Relaxed structures: P4132 Nb3Al2C(110) on I4/mmm TiAl3(101)

2 cells of Nb3Al2C(110) on 8 of TiAl3(101), with [1-10] along [11-1]; the film is strained by +3.0% and −2.2% in the plane and +0.0% along its normal. The learned potential PET-MAD placed the film on the substrate, for up to three pairs of terminations. DFT then relaxed up to 6 Å on each side of the interface, with the rest of the substrate held and the rest of the film rigid, and the same atoms of each slab alone.

The interface (144 Al, 24 C, 72 Nb and 32 Ti atoms), relaxed in r2SCAN+rVV10:
272
Lattice="-3.8156 9.3611 0 -13.3547 -4.6806 0 0 0 43.2" pbc="T T F"
Al -11.45 -1.14 7.582
Al -7.635 -1.14 7.582
Al -3.819 -1.14 7.582
Al -13.358 3.541 7.582
Al -9.543 3.541 7.582
Al -5.727 3.541 7.582
Al -1.911 3.541 7.582
Al -3.819 8.221 7.582
Al -13.358 -2.82 8.325
Al -9.542 -2.82 8.325
Al -15.265 1.861 8.325
Al -11.45 1.861 8.325
Al -7.634 1.861 8.325
Al -3.818 1.861 8.325
Al -9.542 6.541 8.325
Al -5.726 6.541 8.325
Ti -13.357 0.008 9.162
Ti -9.541 0.008 9.162
Ti -5.726 0.008 9.162
Ti -1.91 0.008 9.162
Ti -15.265 4.689 9.162
Ti -11.449 4.689 9.162
Ti -7.633 4.689 9.162
Ti -3.818 4.689 9.162
Al -11.449 -1.953 10.091
Al -7.634 -1.953 10.091
Al -13.357 2.728 10.091
Al -9.542 2.728 10.091
Al -5.726 2.728 10.091
Al -1.91 2.728 10.091
Al -7.634 7.408 10.091
Al -3.818 7.408 10.091
Al -13.356 -3.905 10.932
Al -15.264 0.776 10.932
Al -11.448 0.776 10.932
Al -7.633 0.776 10.932
Al -3.817 0.776 10.932
Al -13.356 5.457 10.932
Al -9.541 5.457 10.932
Al -5.725 5.457 10.932
Al -13.357 -1.157 11.794
Al -9.542 -1.157 11.794
Al -5.726 -1.157 11.794
Al -15.265 3.524 11.794
Al -11.45 3.524 11.794
Al -7.634 3.524 11.794
Al -3.818 3.524 11.794
Al -5.726 8.204 11.794
Ti -11.447 -3.11 12.657
Ti -13.355 1.57 12.657
Ti -9.539 1.57 12.657
Ti -5.723 1.57 12.657
Ti -1.908 1.57 12.657
Ti -11.447 6.251 12.657
Ti -7.631 6.251 12.657
Ti -3.816 6.251 12.657
Al -11.447 -0.381 13.528
Al -7.631 -0.381 13.528
Al -3.816 -0.381 13.528
Al -13.355 4.299 13.528
Al -9.539 4.299 13.528
Al -5.723 4.299 13.528
Al -1.908 4.299 13.528
Al -3.816 8.98 13.528
Al -13.355 -2.333 14.399
Al -9.539 -2.333 14.399
Al -15.262 2.348 14.399
Al -11.447 2.348 14.399
Al -7.631 2.348 14.399
Al -3.816 2.348 14.399
Al -9.539 7.028 14.399
Al -5.723 7.028 14.399
Al -3.798 5.125 15.133
Al -15.249 5.077 15.245
Al -11.427 5.078 15.247
Al -7.663 5.089 15.246
Al -13.29 0.363 15.252
Al -9.537 0.385 15.296
Al -5.755 0.4 15.332
Al -1.946 0.361 15.303
Ti -11.437 -1.553 16.143
Ti -13.284 3.11 16.139
Ti -3.812 7.792 16.108
Ti -7.653 -1.537 16.153
Ti -1.947 3.045 16.15
Ti -9.551 3.128 16.178
Ti -5.717 3.134 16.214
Ti -7.652 7.838 16.154
Al -15.102 1.174 16.884
Al -5.767 5.959 16.874
Al -13.386 -3.603 16.957
Al -13.299 5.859 16.951
Al -9.603 5.92 17.002
Al -11.373 1.123 17.081
Al -3.879 1.125 17.111
Al -7.73 1.169 17.081
Al -3.742 4.371 17.538
Al -15.2 3.93 17.72
Al -7.646 3.918 17.844
Al -13.476 -0.922 17.853
Al -5.787 -0.708 17.945
Al -11.394 3.888 17.941
Al -9.535 -0.752 18.025
Al -11.487 -2.755 18.518
Al -7.703 6.612 18.642
Al -3.441 6.702 18.593
Al -13.223 1.883 18.711
Al -11.538 6.641 18.786
Al -1.816 1.361 18.93
Al -6.257 1.875 19.107
Al -5.641 8.002 19.112
Al -9.602 1.971 19.31
Al -3.982 2.714 19.33
Ti -5.636 4.907 19.272
Ti -13.421 4.721 19.487
Ti -9.418 4.78 19.528
Ti -11.73 -0.239 19.605
Ti -2.021 4.525 19.676
Ti -16.463 4.528 19.976
Ti -7.591 -0.143 20.119
Ti -4.171 0.066 20.114
Al -9.522 7.234 20.304
Al -13.633 -2.2 20.584
Al -14.847 2.293 20.623
Al -7.398 3.69 20.739
Al -10.848 -2.481 20.949
Al -11.268 4.029 20.971
Al -4.166 6.597 20.976
Al -11.922 1.711 21.515
Nb -6.927 6.718 21.471
Nb -8.125 -2.664 21.645
Nb -1.532 -0.161 21.634
Al -9.992 -0.121 21.622
Al -3.121 2.209 21.601
Al -4.9 4.23 21.668
Nb -13.826 4.449 21.982
Nb -6.049 1.697 22.316
Nb -9.099 2.526 22.384
Al -9.363 5.464 22.442
Nb -12.673 -0.679 22.513
Nb -2.258 4.886 22.526
Al -5.695 -1.138 22.567
Al -12.461 -3.617 22.679
Al -16.145 3.177 22.738
Al -8.058 -0.155 23.214
C -6.158 7.916 23.188
Al -7.004 4.372 23.321
Al -13.687 2.015 23.389
Al -1.364 2.183 23.4
C -12.745 5.616 23.409
Nb -3.625 0.369 23.64
Nb -11.469 3.8 23.738
Nb -4.784 6.172 23.728
Nb -10.311 -2.022 23.764
Nb -10.865 0.898 24.127
Nb -4.186 3.263 24.09
C -5.423 1.504 24.445
C -9.659 2.676 24.494
Nb -11.228 6.626 24.536
Nb -7.617 6.966 24.508
C -12.078 -0.833 24.586
Nb -14.308 4.602 24.646
C -3.001 5.033 24.551
Nb -4.675 8.922 24.584
Nb -7.54 2.085 24.948
Nb -14.223 -0.242 25.042
Nb -12.61 -2.775 25.423
Nb -5.904 -0.424 25.365
Nb -15.859 2.282 25.428
Nb -9.165 4.625 25.353
Al -8.8 -0.447 25.764
Al -2.173 1.893 25.832
Al -12.914 2.293 25.842
C -16.168 4.436 25.821
Al -6.265 4.628 25.791
C -9.424 6.776 25.804
Al -9.806 -2.715 26.533
Al -3.15 -0.4 26.495
Al -11.933 4.588 26.516
Al -5.291 6.913 26.515
Nb -10.067 2.126 26.629
Nb -5.02 2.063 26.622
Nb -11.684 -0.282 26.672
Nb -3.398 4.464 26.656
Nb -7.088 -2.187 27.455
Nb -0.411 0.154 27.455
Nb -14.683 4.033 27.453
Nb -8.006 6.373 27.453
Al -14.095 -1.549 27.603
Al -7.417 0.791 27.603
Al -14.346 1.056 27.602
Al -7.668 3.396 27.602
Al -11.76 -2.639 28.3
Al -5.082 -0.298 28.3
C -10.885 0.922 28.309
C -4.207 3.262 28.309
Al -10.008 4.484 28.303
Al -3.33 6.824 28.303
Nb -9.536 -0.841 28.713
Nb -2.859 1.499 28.713
Nb -12.233 2.689 28.715
Nb -5.555 5.029 28.715
Nb -12.795 5.604 29.091
Nb -6.118 7.944 29.091
C -7.777 -1.998 29.548
C -1.1 0.343 29.548
Nb -12.387 -0.079 29.563
Nb -9.379 1.925 29.559
Nb -5.71 2.262 29.563
C -13.995 3.843 29.552
Nb -2.702 4.265 29.559
C -7.317 6.183 29.552
Nb -16.132 4.437 29.988
Nb -9.454 6.777 29.988
Nb -13.955 -2.395 30.413
Nb -7.277 -0.055 30.413
Nb -14.491 1.899 30.413
Nb -7.814 4.24 30.413
Al -11.028 -2.385 30.793
C -14.226 -0.247 30.815
Al -4.351 -0.045 30.793
C -7.549 2.093 30.815
Al -10.741 4.236 30.793
Al -4.064 6.576 30.793
Al -10.059 -0.097 31.526
Al -11.713 1.949 31.526
Al -3.382 2.243 31.526
Al -5.035 4.289 31.526
Nb -8.165 -2.596 31.64
Nb -1.488 -0.255 31.64
Nb -13.601 4.443 31.64
Nb -6.923 6.783 31.64
Nb -12.773 -0.649 32.45
Nb -6.096 1.692 32.45
Nb -8.998 2.493 32.457
Nb -2.32 4.833 32.457
Al -12.45 -3.624 32.573
Al -5.772 -1.284 32.573
Al -15.995 3.131 32.571
Al -9.317 5.471 32.571
Al -8.094 -0.19 33.264
Al -13.676 2.039 33.265
Al -1.417 2.15 33.264
Al -6.999 4.38 33.265
C -12.793 5.604 33.393
C -6.115 7.945 33.393
Nb -10.332 -2.005 33.686
Nb -3.654 0.335 33.686
Nb -11.44 3.853 33.682
Nb -4.763 6.193 33.682
Nb -10.887 0.919 34.164
Nb -4.21 3.259 34.164
Nb -14.346 4.579 34.529
Nb -11.243 6.627 34.533
Nb -7.669 6.919 34.529
Nb -4.565 8.967 34.533
C -12.054 -0.874 34.62
C -5.376 1.467 34.62
C -9.732 2.72 34.625
C -3.054 5.06 34.625
Nb -14.228 -0.248 34.898
Nb -7.55 2.093 34.898
Nb -12.645 -2.786 35.237
Nb -5.968 -0.446 35.237
Nb -15.806 2.29 35.236
Nb -9.129 4.63 35.236
C -16.131 4.432 35.648
C -9.454 6.772 35.648
Al -8.779 -0.552 35.685
Al -2.101 1.788 35.685
Al -13.002 2.4 35.682
Al -6.324 4.74 35.682

The strained slab of P4132 Nb3Al2C(110) alone (48 Al, 24 C and 72 Nb atoms), relaxed in r2SCAN+rVV10:
144
Lattice="-3.8156 9.3611 0 -13.3547 -4.6806 0 0 0 28" pbc="T T F"
Al -10.102 -0.121 6.932
Al -11.645 1.964 6.932
Al -3.425 2.219 6.932
Al -4.968 4.304 6.932
Nb -8.027 -2.754 7.178
Nb -1.349 -0.413 7.178
Nb -13.722 4.598 7.177
Nb -7.044 6.938 7.178
Nb -12.734 -0.724 7.904
Nb -6.056 1.616 7.904
Nb -9.015 2.568 7.904
Nb -2.337 4.909 7.904
Al -12.375 -3.608 7.955
Al -5.698 -1.268 7.956
Al -16.05 3.114 7.958
Al -9.373 5.453 7.958
Al -8.097 -0.183 8.58
Al -13.652 2.027 8.579
Al -1.419 2.158 8.58
Al -6.974 4.367 8.579
C -12.782 5.602 8.699
C -6.104 7.943 8.699
Nb -10.349 -1.972 9.041
Nb -3.672 0.368 9.041
Nb -11.399 3.816 9.041
Nb -4.722 6.157 9.041
Nb -10.873 0.922 9.487
Nb -4.196 3.262 9.487
C -12.101 -0.823 9.912
C -5.423 1.518 9.912
C -9.648 2.667 9.912
Nb -14.269 4.596 9.931
C -2.97 5.008 9.912
Nb -11.295 6.61 9.931
Nb -7.592 6.936 9.931
Nb -4.618 8.95 9.931
Nb -14.213 -0.248 10.361
Nb -7.535 2.092 10.361
Nb -12.59 -2.785 10.77
Nb -5.912 -0.444 10.77
Nb -15.836 2.289 10.77
Nb -9.159 4.629 10.77
Al -8.817 -0.447 11.138
Al -2.14 1.893 11.138
Al -12.93 2.293 11.137
Al -6.253 4.633 11.137
C -16.121 4.433 11.161
C -9.444 6.773 11.161
Al -9.811 -2.727 11.873
Al -3.134 -0.387 11.873
Al -11.937 4.572 11.875
Al -5.26 6.912 11.875
Nb -11.683 -0.283 12.006
Nb -10.065 2.127 12.007
Nb -5.005 2.057 12.006
Nb -3.387 4.468 12.007
Nb -7.078 -2.188 12.817
Nb -0.401 0.153 12.817
Nb -14.673 4.032 12.814
Nb -7.995 6.372 12.814
Al -14.084 -1.55 12.964
Al -7.407 0.79 12.964
Al -14.335 1.055 12.963
Al -7.658 3.395 12.963
Al -11.749 -2.64 13.661
Al -5.072 -0.299 13.661
C -10.874 0.921 13.67
C -4.197 3.261 13.67
Al -9.997 4.483 13.664
Al -3.32 6.824 13.664
Nb -9.526 -0.842 14.075
Nb -2.848 1.498 14.075
Nb -12.222 2.688 14.076
Nb -5.545 5.028 14.076
Nb -12.785 5.603 14.452
Nb -6.107 7.943 14.452
C -7.767 -1.998 14.909
Nb -12.377 -0.08 14.924
C -1.09 0.342 14.909
Nb -9.369 1.924 14.921
Nb -5.7 2.261 14.924
C -13.984 3.842 14.914
Nb -2.691 4.264 14.921
C -7.307 6.182 14.914
Nb -16.121 4.436 15.349
Nb -9.444 6.776 15.349
Nb -13.944 -2.396 15.774
Nb -7.267 -0.056 15.774
Nb -14.48 1.899 15.774
Nb -7.803 4.239 15.774
Al -11.018 -2.386 16.155
C -14.215 -0.248 16.177
Al -4.34 -0.046 16.155
C -7.538 2.092 16.177
Al -10.73 4.235 16.154
Al -4.053 6.575 16.154
Al -10.049 -0.098 16.887
Al -11.702 1.948 16.887
Al -3.371 2.242 16.887
Al -5.025 4.288 16.887
Nb -8.154 -2.596 17.001
Nb -1.477 -0.256 17.001
Nb -13.59 4.442 17.001
Nb -6.913 6.782 17.001
Nb -12.763 -0.65 17.812
Nb -6.085 1.691 17.812
Nb -8.987 2.492 17.818
Nb -2.31 4.832 17.818
Al -12.439 -3.625 17.934
Al -5.762 -1.285 17.934
Al -15.984 3.13 17.932
Al -9.307 5.47 17.932
Al -8.084 -0.191 18.625
Al -13.666 2.038 18.626
Al -1.406 2.149 18.625
Al -6.988 4.379 18.626
C -12.782 5.604 18.755
C -6.105 7.944 18.755
Nb -10.321 -2.006 19.048
Nb -3.644 0.334 19.048
Nb -11.429 3.852 19.043
Nb -4.752 6.192 19.043
Nb -10.877 0.918 19.526
Nb -4.199 3.258 19.526
Nb -14.336 4.578 19.89
Nb -11.232 6.626 19.894
Nb -7.658 6.918 19.89
Nb -4.555 8.966 19.894
C -12.043 -0.875 19.981
C -5.366 1.466 19.981
C -9.721 2.719 19.986
C -3.044 5.059 19.986
Nb -14.217 -0.249 20.259
Nb -7.54 2.092 20.259
Nb -12.635 -2.787 20.599
Nb -5.957 -0.447 20.599
Nb -15.795 2.289 20.597
Nb -9.118 4.629 20.597
Al -8.768 -0.553 21.047
Al -2.091 1.787 21.047
Al -12.991 2.399 21.043
C -16.121 4.431 21.01
Al -6.314 4.739 21.043
C -9.444 6.772 21.01

The strained slab of P4132 Nb3Al2C(110) alone (48 Al, 24 C and 72 Nb atoms), relaxed in r2SCAN+rVV10:
144
Lattice="-3.8156 9.3611 0 -13.3547 -4.6806 0 0 0 28" pbc="T T F"
Al -14.303 -0.049 6.931
Al -7.625 2.291 6.931
Al -13.137 4.658 6.932
Al -6.46 6.998 6.932
C -8.473 -1.206 7.035
C -1.795 1.134 7.035
Nb -9.776 0.582 7.417
Nb -3.099 2.922 7.416
Nb -10.985 6.367 7.418
Nb -4.308 8.707 7.418
Nb -10.378 3.474 7.684
Nb -3.701 5.815 7.684
C -11.576 1.657 7.957
C -15.862 2.954 7.956
C -4.899 3.997 7.957
C -9.185 5.294 7.956
Nb -13.675 -2.535 8.09
Nb -9.949 -2.217 8.091
Nb -6.998 -0.195 8.09
Nb -3.271 0.123 8.091
Nb -13.72 2.304 8.436
Nb -7.043 4.644 8.436
Nb -12.06 -0.225 8.937
Nb -5.383 2.115 8.937
Nb -15.379 4.835 8.938
Nb -8.701 7.175 8.938
C -11.811 -2.375 9.254
C -5.134 -0.035 9.254
Al -15.015 -0.224 9.357
Al -8.338 2.116 9.357
Al -12.423 4.834 9.357
Al -5.746 7.174 9.357
Al -7.64 -2.232 10.061
Al -9.306 -0.179 10.06
Al -0.962 0.108 10.061
Al -2.628 2.161 10.06
Nb -11.182 2.266 10.162
Nb -4.504 4.607 10.162
Nb -9.579 4.683 10.162
Nb -2.902 7.023 10.162
Nb -10.372 -2.762 10.981
Nb -13.251 -1.991 10.98
Nb -3.694 -0.422 10.981
Nb -6.574 0.349 10.98
Al -13.588 1.013 11.115
Al -6.911 3.353 11.115
Al -13.85 3.597 11.116
Al -7.172 5.937 11.116
Al -11.264 -0.083 11.826
Al -4.587 2.257 11.826
C -10.381 3.475 11.804
Al -16.174 4.693 11.827
C -3.704 5.815 11.805
Al -9.497 7.033 11.827
Nb -9.032 1.71 12.235
Nb -2.355 4.05 12.235
Nb -11.729 5.24 12.236
Nb -5.051 7.58 12.236
Nb -8.475 -1.206 12.613
Nb -1.798 1.134 12.613
C -9.675 -2.967 13.074
C -13.951 -1.787 13.069
C -2.998 -0.627 13.074
C -7.273 0.554 13.069
Nb -15.552 2.136 13.081
Nb -11.883 2.473 13.084
Nb -8.875 4.476 13.081
Nb -5.206 4.813 13.084
Nb -11.812 -2.373 13.509
Nb -5.135 -0.033 13.509
Nb -13.451 0.156 13.934
Nb -6.773 2.496 13.934
Nb -13.987 4.451 13.935
Nb -7.309 6.791 13.935
Al -10.524 0.162 14.324
C -13.72 2.305 14.338
Al -3.847 2.502 14.324
Al -16.913 4.451 14.326
C -7.042 4.645 14.338
Al -10.235 6.791 14.326
Al -9.541 2.446 15.04
Al -11.221 4.506 15.038
Al -2.863 4.786 15.04
Al -4.543 6.847 15.038
Nb -9.275 -2.401 15.175
Nb -2.598 -0.061 15.175
Nb -7.664 -0.01 15.177
Nb -0.986 2.33 15.177
Nb -12.262 1.901 15.972
Nb -15.177 2.706 15.972
Nb -5.584 4.242 15.972
Nb -8.499 5.046 15.972
Al -11.69 -3.683 16.127
Al -5.012 -1.342 16.127
Al -11.929 -1.069 16.126
Al -5.252 1.272 16.126
Al -14.279 0.006 16.827
Al -7.602 2.346 16.827
Al -13.157 4.605 16.827
Al -6.479 6.946 16.827
C -8.473 -1.207 16.852
C -1.796 1.133 16.852
Nb -9.811 0.549 17.227
Nb -3.134 2.89 17.227
Nb -10.95 6.403 17.224
Nb -4.272 8.743 17.224
Nb -10.38 3.473 17.585
Nb -3.703 5.813 17.585
C -15.861 2.88 18.05
C -9.184 5.221 18.05
Nb -13.609 -2.546 18.103
Nb -10.014 -2.206 18.104
Nb -6.931 -0.206 18.103
Nb -3.337 0.134 18.104
C -11.583 1.729 18.054
C -4.906 4.069 18.054
Nb -13.722 2.304 18.473
Nb -7.045 4.644 18.473
Nb -12.086 -0.202 18.955
Nb -5.408 2.138 18.955
Nb -15.352 4.808 18.957
Nb -8.675 7.148 18.957
Al -15.044 -0.217 19.341
Al -8.367 2.124 19.341
Al -12.392 4.824 19.34
Al -5.715 7.164 19.34
C -11.811 -2.377 19.384
C -5.134 -0.037 19.384
Al -7.613 -2.228 20.092
Al -9.338 -0.187 20.09
Al -0.936 0.112 20.092
Nb -11.14 2.203 20.054
Al -2.661 2.153 20.09
Nb -4.462 4.543 20.054
Nb -9.617 4.74 20.052
Nb -2.94 7.08 20.052
Nb -10.36 -2.684 20.845
Nb -13.265 -2.082 20.844
Nb -3.682 -0.343 20.845
Nb -6.588 0.258 20.844
Al -13.538 1.003 21.053
Al -6.861 3.343 21.053
Al -13.896 3.605 21.058
Al -7.218 5.945 21.058

The interface (144 Al, 24 C, 72 Nb and 32 Ti atoms), relaxed in r2SCAN+rVV10:
272
Lattice="-3.8156 9.3611 0 -13.3547 -4.6806 0 0 0 43.2" pbc="T T F"
Al -11.45 -1.14 7.565
Al -7.635 -1.14 7.565
Al -3.819 -1.14 7.565
Al -13.358 3.541 7.565
Al -9.543 3.541 7.565
Al -5.727 3.541 7.565
Al -1.911 3.541 7.565
Al -3.819 8.221 7.565
Al -13.358 -2.82 8.308
Al -9.542 -2.82 8.308
Al -15.265 1.861 8.308
Al -11.45 1.861 8.308
Al -7.634 1.861 8.308
Al -3.818 1.861 8.308
Al -9.542 6.541 8.308
Al -5.726 6.541 8.308
Ti -13.357 0.008 9.145
Ti -9.541 0.008 9.145
Ti -5.726 0.008 9.145
Ti -1.91 0.008 9.145
Ti -15.265 4.689 9.145
Ti -11.449 4.689 9.145
Ti -7.633 4.689 9.145
Ti -3.818 4.689 9.145
Al -11.449 -1.953 10.074
Al -7.634 -1.953 10.074
Al -13.357 2.728 10.074
Al -9.542 2.728 10.074
Al -5.726 2.728 10.074
Al -1.91 2.728 10.074
Al -7.634 7.408 10.074
Al -3.818 7.408 10.074
Al -13.356 -3.905 10.915
Al -15.264 0.776 10.915
Al -11.448 0.776 10.915
Al -7.633 0.776 10.915
Al -3.817 0.776 10.915
Al -13.356 5.457 10.915
Al -9.541 5.457 10.915
Al -5.725 5.457 10.915
Al -13.357 -1.157 11.777
Al -9.542 -1.157 11.777
Al -5.726 -1.157 11.777
Al -15.265 3.524 11.777
Al -11.45 3.524 11.777
Al -7.634 3.524 11.777
Al -3.818 3.524 11.777
Al -5.726 8.204 11.777
Ti -11.447 -3.11 12.64
Ti -13.355 1.57 12.64
Ti -9.539 1.57 12.64
Ti -5.723 1.57 12.64
Ti -1.908 1.57 12.64
Ti -11.447 6.251 12.64
Ti -7.631 6.251 12.64
Ti -3.816 6.251 12.64
Al -11.447 -0.381 13.511
Al -7.631 -0.381 13.511
Al -3.816 -0.381 13.511
Al -13.355 4.299 13.511
Al -9.539 4.299 13.511
Al -5.723 4.299 13.511
Al -1.908 4.299 13.511
Al -3.816 8.98 13.511
Al -13.355 -2.333 14.382
Al -9.539 -2.333 14.382
Al -15.262 2.348 14.382
Al -11.447 2.348 14.382
Al -7.631 2.348 14.382
Al -3.816 2.348 14.382
Al -9.539 7.028 14.382
Al -5.723 7.028 14.382
Al -13.374 0.377 15.233
Al -15.296 5.056 15.227
Al -11.409 5.065 15.236
Al -7.637 5.109 15.208
Al -9.489 0.397 15.254
Al -5.756 0.409 15.259
Al -1.882 0.375 15.279
Al -3.813 5.055 15.251
Ti -13.35 3.086 16.046
Ti -11.405 -1.589 16.089
Ti -5.719 3.119 16.142
Ti -7.605 7.809 16.127
Ti -7.659 -1.538 16.151
Ti -1.933 3.094 16.15
Ti -9.585 3.162 16.198
Ti -3.79 7.811 16.21
Al -13.362 5.846 16.804
Al -11.416 1.129 16.862
Al -3.819 1.157 16.945
Al -15.294 1.158 16.992
Al -5.665 5.891 16.989
Al -9.588 5.954 17.041
Al -13.33 -3.521 17.055
Al -7.679 1.274 17.118
Al -13.275 -0.785 17.748
Al -7.594 4.25 17.694
Al -5.689 -0.627 17.815
Al -9.566 -0.677 17.902
Al -15.03 3.944 17.909
Al -3.865 3.879 17.916
Al -11.705 3.958 17.915
Al -5.765 8.618 18.008
Al -13.23 1.747 18.564
Al -11.24 -2.739 18.688
Al -11.703 6.572 18.699
Al -2.064 1.845 18.809
Al -3.839 6.551 18.839
Al -7.513 6.66 18.808
Al -5.607 1.907 18.86
Al -9.994 1.994 18.891
Ti -1.846 4.505 19.5
Ti -9.667 4.674 19.5
Ti -7.627 0.038 19.648
Ti -17.015 4.637 19.556
Al -7.794 2.841 19.721
Ti -11.399 -0.089 19.898
Ti -5.698 4.637 19.888
Al -13.303 -2.061 20.036
Al -9.665 7.262 19.973
Ti -3.965 -0.092 20.185
Al -15.046 2.494 20.186
Al -5.72 7.476 20.615
Al -12.114 2.663 20.743
Al -3.905 2.775 20.709
Al -9.226 -1.876 20.808
Ti -14.404 5.079 20.951
Nb -6.465 1.959 21.721
Nb -3.152 5.497 21.742
Nb -13.513 0.02 21.776
Nb -9.517 2.961 21.751
Al -6.347 -0.753 22.002
Al -16.676 3.579 22.01
Al -9.914 5.801 21.996
Al -13.008 -3.275 22.09
C -2.94 -0.917 22.155
C -9.499 -3.254 22.341
Al -8.797 0.327 22.335
Al -7.415 4.78 22.272
Al -2.009 2.721 22.483
Al -14.259 2.608 22.645
Nb -10.965 -1.469 22.982
Nb -4.135 0.845 22.969
Nb -12.032 4.312 22.996
Nb -5.433 6.624 23.106
Nb -11.452 1.419 23.259
Nb -4.799 3.754 23.308
Nb -8.193 7.434 23.736
Nb -8.079 -2.307 23.754
C -12.726 -0.294 23.752
Nb -1.483 0.033 23.754
C -5.975 1.977 23.81
C -10.239 3.168 23.792
Nb -14.836 5.148 23.817
C -3.609 5.513 23.823
Nb -8.112 2.562 24.198
Nb -14.859 0.264 24.262
Nb -13.216 -2.272 24.631
Nb -6.48 0.034 24.643
Nb -9.758 5.107 24.659
Nb -3.116 7.482 24.675
Al -9.403 0.046 24.944
C -12.921 -4.401 25.015
C -6.227 -2.115 25.013
Al -2.748 2.395 25.015
Al -6.89 5.088 24.966
Al -13.533 2.793 25.088
Al -10.416 -2.205 25.727
Al -3.732 0.089 25.714
Al -12.54 5.091 25.737
Al -5.893 7.396 25.745
Nb -12.278 0.216 25.856
Nb -5.6 2.544 25.879
Nb -10.673 2.602 25.865
Nb -4.035 4.963 25.884
Nb -7.683 -1.704 26.672
Nb -1.011 0.633 26.671
Nb -15.284 4.544 26.692
Nb -8.596 6.867 26.672
Al -14.694 -1.06 26.843
Al -8.026 1.269 26.817
Al -8.263 3.876 26.831
Al -14.962 1.544 26.856
Al -12.361 -2.149 27.528
Al -5.683 0.191 27.528
C -11.486 1.411 27.537
C -4.808 3.751 27.537
Al -10.608 4.973 27.531
Al -3.931 7.314 27.531
Nb -10.137 -0.352 27.941
Nb -3.46 1.989 27.941
Nb -12.834 3.178 27.943
Nb -6.156 5.518 27.943
Nb -9.581 -3.268 28.319
Nb -2.903 -0.928 28.319
C -8.378 -1.508 28.776
Nb -12.988 0.411 28.791
C -1.701 0.832 28.776
Nb -9.98 2.414 28.788
Nb -6.311 2.751 28.791
C -14.595 4.332 28.78
Nb -3.303 4.754 28.788
C -7.918 6.673 28.78
Nb -12.917 -4.435 29.216
Nb -6.24 -2.095 29.216
Nb -7.878 0.434 29.641
Nb -15.092 2.389 29.641
Nb -1.201 2.775 29.641
Nb -8.415 4.729 29.641
Al -11.629 -1.9 30.03
C -14.825 0.243 30.044
Al -4.952 0.44 30.03
C -8.147 2.583 30.044
Al -11.34 4.729 30.032
Al -4.663 7.07 30.032
Al -10.646 0.384 30.746
Al -12.326 2.444 30.745
Al -3.968 2.724 30.746
Al -5.648 4.785 30.745
Nb -8.75 -2.074 30.884
Nb -2.073 0.266 30.884
Nb -14.217 4.898 30.883
Nb -7.54 7.238 30.883
Nb -13.379 -0.186 31.694
Nb -6.702 2.154 31.694
Nb -9.592 3.009 31.693
Nb -2.914 5.35 31.693
Al -13.055 -3.134 31.817
Al -6.377 -0.794 31.817
Al -16.591 3.62 31.819
Al -9.914 5.961 31.819
C -9.578 -3.271 32.502
C -2.9 -0.931 32.502
Al -8.717 0.272 32.567
Al -14.253 2.553 32.568
Al -2.04 2.612 32.567
Al -7.576 4.893 32.568
Nb -10.941 -1.518 32.889
Nb -4.263 0.823 32.889
Nb -12.03 4.342 32.886
Nb -5.353 6.682 32.886
Nb -11.486 1.412 33.237
Nb -4.809 3.752 33.237
C -12.662 -0.319 33.772
C -5.984 2.021 33.772
C -10.313 3.146 33.769
C -3.635 5.486 33.769
Nb -8.248 -2.28 33.909
Nb -1.57 0.06 33.909
Nb -14.724 5.101 33.912
Nb -8.047 7.441 33.912
Nb -14.83 0.242 34.19
Nb -8.153 2.582 34.19
Nb -13.153 -2.306 34.502
Nb -6.476 0.035 34.502
Nb -9.822 5.129 34.508
Nb -3.145 7.469 34.508
C -12.917 -4.438 34.585
C -6.24 -2.097 34.585
Al -9.367 0.145 35.163
Al -2.69 2.485 35.163
Al -13.606 2.673 35.17
Al -6.928 5.013 35.17
Al -10.515 -2.189 35.695
Nb -12.122 0.192 35.708
Al -3.837 0.151 35.695
Nb -5.445 2.532 35.708
Nb -10.843 2.626 35.706
Al -12.456 5.012 35.692
Nb -4.166 4.966 35.706
Al -5.779 7.353 35.692
